Relaxed surfaces of Ba2Rb2Ga4Mg7F24 (Fd-3m)

Miller indices refer to the conventional cell with roughly a = 16.1 Å. A slab's termination, or an adsorbate's site, needn't be the most stable one. Unless it was free, the lattice is the bulk crystal's, which may come from another functional.

A (100) slab (8 Ba, 96 F, 16 Ga, 28 Mg and 8 Rb atoms), relaxed in r2SCAN with the first 75 atoms held:
156
Lattice="11.439 0 0 0 11.439 0 0 0 32.0772" pbc="T T F"
F 8.579 0 12.325
F 0.067 2.86 12.308
Ba 2.86 2.86 12.308
F 5.653 2.86 12.308
Rb 8.579 2.86 12.308
F 8.579 5.719 12.292
F 0.067 8.579 12.308
Ba 2.86 8.579 12.308
F 5.653 8.579 12.308
Rb 8.579 8.579 12.308
F 2.86 0 12.456
Ga 0.444 5.719 12.623
Ga 5.275 5.719 12.623
Mg 8.579 5.719 14.205
Mg 8.579 0 14.331
F 7.161 1.418 14.331
F 9.997 1.418 14.331
F 1.463 1.463 14.283
F 4.256 1.463 14.283
Mg 5.808 2.771 14.331
Mg 11.35 2.771 14.331
F 1.325 4.185 14.331
F 4.394 4.185 14.331
F 1.325 7.254 14.331
F 4.394 7.254 14.331
Mg 5.808 8.668 14.331
Mg 11.35 8.668 14.331
F 1.463 9.976 14.283
F 4.256 9.976 14.283
F 7.161 10.021 14.331
F 9.997 10.021 14.331
F 7.116 4.323 14.378
F 10.042 4.323 14.378
F 7.116 7.116 14.378
F 10.042 7.116 14.378
Mg 2.86 0 14.456
Ga 2.86 3.304 16.039
Ga 2.86 8.135 16.039
F 8.579 5.719 16.205
F 8.579 0 16.336
Rb 0 0 16.353
F 2.86 0 16.369
Rb 5.719 0 16.353
F 0 2.926 16.353
F 5.719 2.926 16.353
Ba 0 5.719 16.353
Ba 5.719 5.719 16.353
F 0 8.513 16.353
F 5.719 8.513 16.353
F 2.86 5.719 16.5
Ga 8.579 3.304 16.667
Ga 8.579 8.135 16.667
Mg 8.579 0 18.25
F 1.397 4.323 18.328
F 4.323 4.323 18.328
F 1.397 7.116 18.328
F 4.323 7.116 18.328
Mg 2.86 0 18.375
F 1.442 1.418 18.375
F 4.278 1.418 18.375
F 7.183 1.463 18.422
F 9.976 1.463 18.422
Mg 0.089 2.771 18.375
Mg 5.631 2.771 18.375
F 7.045 4.185 18.375
F 10.114 4.185 18.375
F 7.045 7.254 18.375
F 10.114 7.254 18.375
Mg 0.089 8.668 18.375
Mg 5.631 8.668 18.375
F 1.442 10.021 18.375
F 4.278 10.021 18.375
F 7.183 9.976 18.422
F 9.976 9.976 18.422
Mg 2.86 5.719 18.5
F 2.86 11 7.941
Rb 5.753 5.687 8.096
Rb 11.406 5.687 8.096
F 0.17 2.703 8.34
F 5.55 2.703 8.34
Ga 2.86 3.129 8.346
F 2.86 5.239 8.262
F 8.579 5.995 8.302
Ga 8.579 8.094 8.346
F 5.813 8.728 8.317
F 11.346 8.728 8.317
F 8.579 11.421 8.41
Ba 0.01 0.016 8.468
Ba 5.709 0.016 8.468
Ga 2.86 9.102 8.489
F 7.112 4.352 10.242
F 10.047 4.352 10.242
Mg 2.86 5.714 10.176
F 7.235 7.21 10.187
F 9.923 7.21 10.187
F 1.435 9.816 10.22
F 4.285 9.816 10.22
F 7.119 1.401 10.301
F 10.04 1.401 10.301
Mg 5.811 2.909 10.271
Mg 11.347 2.909 10.271
F 1.514 4.174 10.282
F 4.206 4.174 10.282
Mg 8.579 5.662 10.31
F 1.404 7.065 10.305
F 4.316 7.065 10.305
Mg 5.773 8.511 10.269
Mg 11.386 8.511 10.269
F 7.075 10.069 10.324
F 10.084 10.069 10.324
Mg 8.579 0.01 10.372
F 1.248 1.411 10.476
F 4.472 1.411 10.476
Ga 0.402 0.097 12.082
Ga 5.318 0.097 12.082
F 2.86 5.698 12.158
Ga 6.277 5.738 19.972
Ga 10.881 5.738 19.972
F 8.579 0.02 20.287
F 2.86 0.017 20.388
Ba 8.579 2.728 20.424
Rb 2.86 2.852 20.405
F 5.788 2.905 20.402
F 11.371 2.905 20.402
F 2.86 5.721 20.416
F 5.734 8.534 20.381
F 11.425 8.534 20.381
Rb 2.86 8.587 20.393
F 8.579 5.745 20.465
Ba 8.579 8.774 20.518
Ga 5.865 11.307 21.036
Ga 11.294 11.307 21.036
Mg 2.86 0.041 22.297
Mg 0.096 3.011 22.341
Mg 5.623 3.011 22.341
Mg 2.86 5.716 22.346
Mg 0.118 8.428 22.336
Mg 5.601 8.428 22.336
F 6.911 9.901 22.345
F 10.248 9.901 22.345
Mg 8.579 5.74 22.406
F 1.443 10.029 22.438
F 4.276 10.029 22.438
F 1.411 1.448 22.509
F 4.309 1.448 22.509
F 7.192 4.308 22.453
F 9.966 4.308 22.453
F 7.199 7.196 22.46
F 9.959 7.196 22.46
F 7.122 1.668 22.572
F 10.037 1.668 22.572
F 1.478 4.308 22.579
F 4.242 4.308 22.579
F 1.489 7.137 22.591
F 4.23 7.137 22.591
Ga 8.579 0.604 23.658

A (110) slab (8 Ba, 96 F, 16 Ga, 28 Mg and 8 Rb atoms), relaxed in r2SCAN with the first 56 atoms held:
156
Lattice="11.439 0 0 0 16.1772 0 0 0 29.9899" pbc="T T F"
F 7.116 6.114 13.532
F 10.042 6.114 13.532
F 1.397 10.064 13.532
F 4.323 10.064 13.532
F 7.161 2.022 13.553
F 9.997 2.022 13.553
F 1.463 2.069 13.598
F 4.256 2.069 13.598
F 7.183 14.108 13.598
F 9.976 14.108 13.598
F 1.442 14.155 13.553
F 4.278 14.155 13.553
F 1.325 6.066 13.669
F 4.394 6.066 13.669
F 7.045 10.111 13.669
F 10.114 10.111 13.669
Ga 2.86 7.774 14.551
Ga 8.579 8.403 14.551
Mg 5.808 2.022 14.906
Mg 11.35 2.022 14.906
F 0 8.089 14.928
F 5.719 8.089 14.928
Mg 0.089 14.155 14.906
Mg 5.631 14.155 14.906
F 0.067 4.044 14.995
Ba 2.86 4.044 14.995
F 5.653 4.044 14.995
Rb 8.579 4.044 14.995
Rb 2.86 12.133 14.995
F 5.786 12.133 14.995
Ba 8.579 12.133 14.995
F 11.372 12.133 14.995
F 0 0 15.062
F 5.719 0 15.062
Mg 5.808 6.066 15.084
Mg 11.35 6.066 15.084
Mg 0.089 10.111 15.084
Mg 5.631 10.111 15.084
Ga 2.86 0.314 15.439
Ga 8.579 15.863 15.439
F 1.325 2.022 16.32
F 4.394 2.022 16.32
F 7.045 14.155 16.32
F 10.114 14.155 16.32
F 1.463 6.019 16.392
F 4.256 6.019 16.392
F 7.161 6.066 16.437
F 9.997 6.066 16.437
F 1.442 10.111 16.437
F 4.278 10.111 16.437
F 7.183 10.158 16.392
F 9.976 10.158 16.392
F 7.116 1.975 16.458
F 10.042 1.975 16.458
F 1.397 14.202 16.458
F 4.323 14.202 16.458
F 6.724 14.093 7.883
F 10.435 14.093 7.883
F 0.335 3.632 8.93
F 5.384 3.632 8.93
Ba 8.579 12.841 8.957
F 0.29 0.122 9.175
F 5.43 0.122 9.175
Rb 2.86 12.049 9.309
Mg 5.727 14.42 9.441
Mg 11.431 14.42 9.441
Mg 0.006 1.919 9.584
Mg 5.714 1.919 9.584
Ga 8.579 4.87 9.66
F 5.921 12.348 9.678
F 11.237 12.348 9.678
Ga 2.86 8.371 9.944
Ga 1.181 4.553 10.649
Ga 4.539 4.553 10.649
F 1.475 14.165 10.644
F 4.244 14.165 10.644
F 7.187 1.955 10.7
F 9.971 1.955 10.7
F 1.553 9.815 10.703
F 4.167 9.815 10.703
F 7.187 14.444 10.702
F 9.972 14.444 10.702
F 1.407 2.273 10.84
F 4.313 2.273 10.84
F 7.255 6.164 10.763
F 9.904 6.164 10.763
F 8.579 12.423 11.683
Ga 5.996 12.138 11.796
Ga 11.162 12.138 11.796
F 8.579 4.078 11.938
F 2.86 8.126 12.04
F 2.86 12.143 12.042
F 2.86 0.034 12.074
Mg 8.579 2.05 12.117
Mg 2.86 14.23 12.131
Rb 0.02 0.074 12.245
Rb 5.699 0.074 12.245
Mg 2.86 1.984 12.198
F 2.86 3.952 12.182
Mg 8.579 6.006 12.241
Ba 5.803 7.996 12.237
Ba 11.356 7.996 12.237
Mg 2.86 10.219 12.25
Mg 8.579 14.372 12.158
F 8.579 0.08 12.302
F 8.579 8.015 12.319
Mg 8.579 2.13 17.74
F 2.86 8.168 17.688
Rb 5.74 8.162 17.745
Rb 11.419 8.162 17.745
Mg 2.86 14.094 17.749
F 2.86 16.104 17.671
Mg 2.86 6.283 17.832
Mg 8.579 10.073 17.791
F 8.579 12.04 17.808
Ba 0.083 16.085 17.752
Ba 5.636 16.085 17.752
F 8.579 0.038 17.95
F 8.579 4.054 17.948
Mg 8.579 6.141 17.859
F 8.579 8.123 17.916
Mg 2.86 10.139 17.873
F 2.86 12.167 18.052
Ga 0.277 4.05 18.194
Ga 5.443 4.05 18.194
F 2.86 4.335 18.307
F 7.126 10.361 19.15
F 10.032 10.361 19.15
F 1.535 14.253 19.227
F 4.184 14.253 19.227
F 7.272 1.727 19.287
F 9.886 1.727 19.287
F 7.195 6.076 19.346
F 9.964 6.076 19.346
F 1.467 6.356 19.288
F 4.252 6.356 19.288
F 1.468 10.044 19.29
F 4.252 10.044 19.29
Ga 6.9 12.641 19.341
Ga 10.258 12.641 19.341
Ga 8.579 0.283 20.045
F 0.202 4.259 20.312
F 5.518 4.259 20.312
Ga 2.86 12.959 20.33
Mg 5.725 10.008 20.406
Mg 11.433 10.008 20.406
Mg 0.008 6.331 20.549
Mg 5.712 6.331 20.549
Rb 8.579 3.961 20.681
F 6.009 8.21 20.815
F 11.149 8.21 20.815
Ba 2.86 4.752 21.033
F 6.055 11.721 21.06
F 11.104 11.721 21.06
F 1.004 6.004 22.107
F 4.715 6.004 22.107

A (100) slab (8 Ba, 96 F, 16 Ga, 28 Mg and 8 Rb atoms), relaxed in r2SCAN with the first 71 atoms held:
156
Lattice="11.439 0 0 0 11.439 0 0 0 30.4945" pbc="T T F"
Mg 2.86 0 12.12
F 1.442 1.418 12.12
F 4.278 1.418 12.12
Mg 0.089 2.771 12.12
Mg 5.631 2.771 12.12
F 7.045 4.185 12.12
F 10.114 4.185 12.12
F 7.045 7.254 12.12
F 10.114 7.254 12.12
Mg 0.089 8.668 12.12
Mg 5.631 8.668 12.12
F 1.442 10.021 12.12
F 4.278 10.021 12.12
F 7.183 1.463 12.167
F 9.976 1.463 12.167
Mg 2.86 5.719 12.245
F 7.183 9.976 12.167
F 9.976 9.976 12.167
Ga 6.164 5.719 13.828
Ga 10.995 5.719 13.828
F 8.579 0 13.994
F 2.86 0 14.125
Rb 2.86 2.86 14.142
F 5.786 2.86 14.142
Ba 8.579 2.86 14.142
F 11.372 2.86 14.142
Rb 2.86 8.579 14.142
F 5.786 8.579 14.142
Ba 8.579 8.579 14.142
F 11.372 8.579 14.142
F 2.86 5.719 14.158
F 8.579 5.719 14.289
Ga 6.164 0 14.456
Ga 10.995 0 14.456
Mg 2.86 0 16.039
F 7.183 4.256 16.117
F 9.976 4.256 16.117
F 7.183 7.183 16.117
F 9.976 7.183 16.117
F 1.397 1.397 16.211
F 4.323 1.397 16.211
F 7.045 1.534 16.164
F 10.114 1.534 16.164
Mg 0.089 2.948 16.164
Mg 5.631 2.948 16.164
F 1.442 4.301 16.164
F 4.278 4.301 16.164
Mg 2.86 5.719 16.164
F 1.442 7.138 16.164
F 4.278 7.138 16.164
Mg 0.089 8.491 16.164
Mg 5.631 8.491 16.164
F 7.045 9.905 16.164
F 10.114 9.905 16.164
F 1.397 10.042 16.211
F 4.323 10.042 16.211
Mg 8.579 5.719 16.289
Ga 8.579 2.416 17.872
Ga 8.579 9.023 17.872
F 2.86 0 18.038
Ba 0 0 18.186
Ba 5.719 0 18.186
F 0 2.793 18.186
F 5.719 2.793 18.186
Rb 0 5.719 18.186
F 2.86 5.719 18.169
Rb 5.719 5.719 18.186
F 8.579 5.719 18.203
F 0 8.646 18.186
F 5.719 8.646 18.186
F 8.579 0 18.334
F 7.176 1.375 7.924
F 9.982 1.375 7.924
F 7.176 10.064 7.924
F 9.982 10.064 7.924
F 1.412 1.39 7.993
F 4.308 1.39 7.993
F 1.412 10.049 7.993
F 4.308 10.049 7.993
Mg 8.579 0 8.133
F 1.275 4.054 8.096
F 4.445 4.054 8.096
F 7.142 4.328 8.062
F 10.016 4.328 8.062
Mg 8.579 5.719 8.061
F 7.142 7.111 8.062
F 10.016 7.111 8.062
F 1.275 7.385 8.096
F 4.445 7.385 8.096
Mg 2.86 0 8.204
Mg 5.846 2.716 8.154
Mg 11.312 2.716 8.154
Mg 5.846 8.723 8.154
Mg 11.312 8.723 8.154
Ga 2.86 3.141 9.243
Ga 2.86 8.298 9.243
Ba 0.23 5.719 9.871
Ba 5.49 5.719 9.871
Rb 0.033 0 10.05
Rb 5.687 0 10.05
F 8.579 5.719 10.01
F 2.86 0 10.128
F 8.579 0 10.07
F 5.817 2.882 10.128
F 11.342 2.882 10.128
F 5.817 8.557 10.128
F 11.342 8.557 10.128
F 2.86 5.719 10.297
Ga 8.579 3.431 10.391
Ga 8.579 8.008 10.391
Mg 8.579 0 11.957
F 1.357 4.339 12.217
F 4.363 4.339 12.217
F 1.357 7.1 12.217
F 4.363 7.1 12.217
Ga 2.86 2.687 17.91
Ga 2.86 8.752 17.91
F 1.472 4.245 20.142
F 4.248 4.245 20.142
Mg 2.86 5.719 20.082
Mg 8.579 5.719 20.131
F 1.472 7.194 20.142
F 4.248 7.194 20.142
F 7.146 1.442 20.183
F 10.013 1.442 20.183
Mg 5.793 2.91 20.222
Mg 11.365 2.91 20.222
Mg 5.793 8.529 20.222
Mg 11.365 8.529 20.222
F 7.146 9.997 20.183
F 10.013 9.997 20.183
Mg 8.579 0 20.34
F 1.253 1.422 20.356
F 4.466 1.422 20.356
F 7.102 4.391 20.356
F 10.057 4.391 20.356
F 7.102 7.048 20.356
F 10.057 7.048 20.356
F 1.253 10.017 20.356
F 4.466 10.017 20.356
Ga 0.706 0 21.903
Ga 5.014 0 21.903
Ba 2.86 2.951 22
Ba 2.86 8.488 22
F 2.86 5.719 22.051
F 8.579 0 22.228
F 0.164 3.072 22.176
F 5.555 3.072 22.176
Ga 6.231 5.719 22.15
F 8.579 5.719 22.175
Ga 10.927 5.719 22.15
F 0.164 8.367 22.176
F 5.555 8.367 22.176
F 2.86 0 22.336
Rb 8.579 2.646 22.471
Rb 8.579 8.793 22.471

A (111) slab (8 Ba, 96 F, 16 Ga, 28 Mg and 8 Rb atoms), relaxed in r2SCAN with the first 94 atoms held:
156
Lattice="11.439 0 0 -5.7195 9.9065 0 0 0 34.4945" pbc="T T F"
F 1.463 0.768 12.62
F 4.256 0.768 12.62
F 7.161 0.832 12.63
F 9.997 0.832 12.63
Rb 0 3.302 12.62
F 2.86 3.316 12.61
Rb 5.719 3.302 12.62
F 8.579 3.289 12.63
F -1.463 5.836 12.62
F 1.442 5.772 12.61
F 4.278 5.772 12.61
F 7.183 5.836 12.62
Ba -2.86 8.255 12.62
F -0.067 8.255 12.62
Rb 2.86 8.255 12.62
F 5.786 8.255 12.62
Mg 2.86 1.753 13.715
Mg 0.089 6.553 13.715
Mg 5.631 6.553 13.715
Mg 8.579 1.651 13.787
F 8.579 0.014 14.945
F 2.86 0.121 14.87
F 7.161 2.47 14.945
F 9.997 2.47 14.945
F -1.325 7.37 14.87
F 7.045 7.37 14.87
F 1.463 2.457 15.009
F 4.256 2.457 15.009
F 0 4.992 15.009
F 5.719 4.992 15.009
F 1.397 7.411 15.009
F 4.323 7.411 15.009
Ga -2.86 5.466 15.136
Ga -5.275 9.65 15.136
Ga -0.444 9.65 15.136
Ga 2.86 4.953 15.499
Mg -0.089 3.251 16.05
Mg 5.808 3.251 16.05
Mg 2.86 8.358 16.05
F 1.325 4.067 17.205
F 4.394 4.067 17.205
F 2.86 6.725 17.205
F 0.067 1.651 17.29
Ba 2.86 1.651 17.29
F 5.653 1.651 17.29
Rb 8.579 1.651 17.29
F -1.397 4.185 17.29
F 7.116 4.185 17.29
Ba 0 6.604 17.29
Ba 5.719 6.604 17.29
F 1.397 9.023 17.29
F 4.323 9.023 17.29
F -2.86 6.484 17.375
F -4.394 9.141 17.375
F -1.325 9.141 17.375
Mg 5.808 0.051 18.53
Mg 11.35 0.051 18.53
Mg 8.579 4.851 18.53
Ga -2.86 8.255 19.081
Ga 0.444 3.559 19.444
Ga 5.275 3.559 19.444
Ga 2.86 7.742 19.444
F 1.463 0.845 19.57
F 4.256 0.845 19.57
F 7.161 0.832 19.634
F 9.997 0.832 19.634
F 8.579 3.289 19.634
F -1.397 5.798 19.57
F 7.116 5.798 19.57
F 0 8.217 19.57
F 5.719 8.217 19.57
F 2.86 3.182 19.71
F 1.325 5.839 19.71
F 4.394 5.839 19.71
Mg 8.579 1.651 20.792
Mg 2.86 1.549 20.865
Mg -0.089 6.655 20.865
Mg 5.808 6.655 20.865
Rb 0 0 21.96
Rb 5.719 0 21.96
F 8.579 0.014 21.95
F 1.463 2.534 21.96
F 4.256 2.534 21.96
F 7.161 2.47 21.95
F 9.997 2.47 21.95
Rb -2.86 4.953 21.96
F 0.067 4.953 21.96
Ba 2.86 4.953 21.96
F 5.653 4.953 21.96
F -4.278 7.437 21.969
F -1.442 7.437 21.969
F 1.463 7.372 21.96
F 4.256 7.372 21.96
F -2.86 9.893 21.969
Rb 2.86 4.953 7.836
F -1.285 2.56 7.964
F 7.005 2.56 7.964
F 2.86 9.739 7.964
Ba 6.015 0.171 8.154
Ba 11.144 0.171 8.154
F 1.409 2.301 8.197
F 4.311 2.301 8.197
Ba 8.579 4.612 8.154
F -0.162 5.023 8.197
F 5.882 5.023 8.197
F 1.289 7.536 8.197
F 4.431 7.536 8.197
Mg 0.042 3.327 9.218
Mg 5.677 3.327 9.218
Mg 2.86 8.206 9.218
Ga 2.86 1.723 9.861
Ga 0.062 6.569 9.861
Ga 5.658 6.569 9.861
F -2.86 6.309 10.141
F -4.545 9.228 10.141
F -1.174 9.228 10.141
F -0.122 1.659 10.331
F 5.842 1.659 10.331
F -1.484 4.018 10.331
F 7.204 4.018 10.331
F 1.469 4.15 10.268
F 4.251 4.15 10.268
F 2.86 6.559 10.268
F 1.497 9.183 10.331
F 4.222 9.183 10.331
Ga 8.579 1.651 10.699
Mg 5.734 0.009 11.546
Mg 11.424 0.009 11.546
Mg 8.579 4.936 11.546
Mg 2.86 4.953 11.521
Mg -0.086 3.253 23.085
Mg 5.805 3.253 23.085
Mg 2.86 8.355 23.085
Mg -2.86 8.255 23.345
F 0.169 1.711 24.224
F 5.551 1.711 24.224
F -1.293 4.244 24.224
F 1.472 4.152 24.153
F 4.248 4.152 24.153
F 7.013 4.244 24.224
F 2.86 6.556 24.153
F 1.398 8.905 24.224
F 4.322 8.905 24.224
F -2.86 6.544 24.461
F -4.342 9.111 24.461
F -1.377 9.111 24.461
Ga 2.86 2.51 24.78
Ga 0.744 6.175 24.78
Ga 4.976 6.175 24.78
Mg 5.908 0.109 25.145
Mg 11.251 0.109 25.145
Mg 8.579 4.736 25.145
F 6.943 0.706 26.58
F 10.216 0.706 26.58
F 8.579 3.541 26.58
Ga 8.579 1.651 27.599
